Relaxed crystal structures

Mn7GaN2 (Fm-3m), relaxed in r2SCAN:
{"group": "Fm-3m", "cell": {"a": 7.901}, "sites": [["Ga", "4a", 0, 0, 0], ["Mn", "4b", 0.5, 0.5, 0.5], ["Mn", "24d", 0, 0.25, 0.25], ["N", "8c", 0.25, 0.25, 0.25]]}

Mn6Ga2N (Fm-3m), relaxed in r2SCAN:
{"group": "Fm-3m", "cell": {"a": 7.808}, "sites": [["N", "4a", 0, 0, 0], ["Ga", "8c", 0.25, 0.25, 0.25], ["Mn", "24e", 0.2547, 0, 0]]}
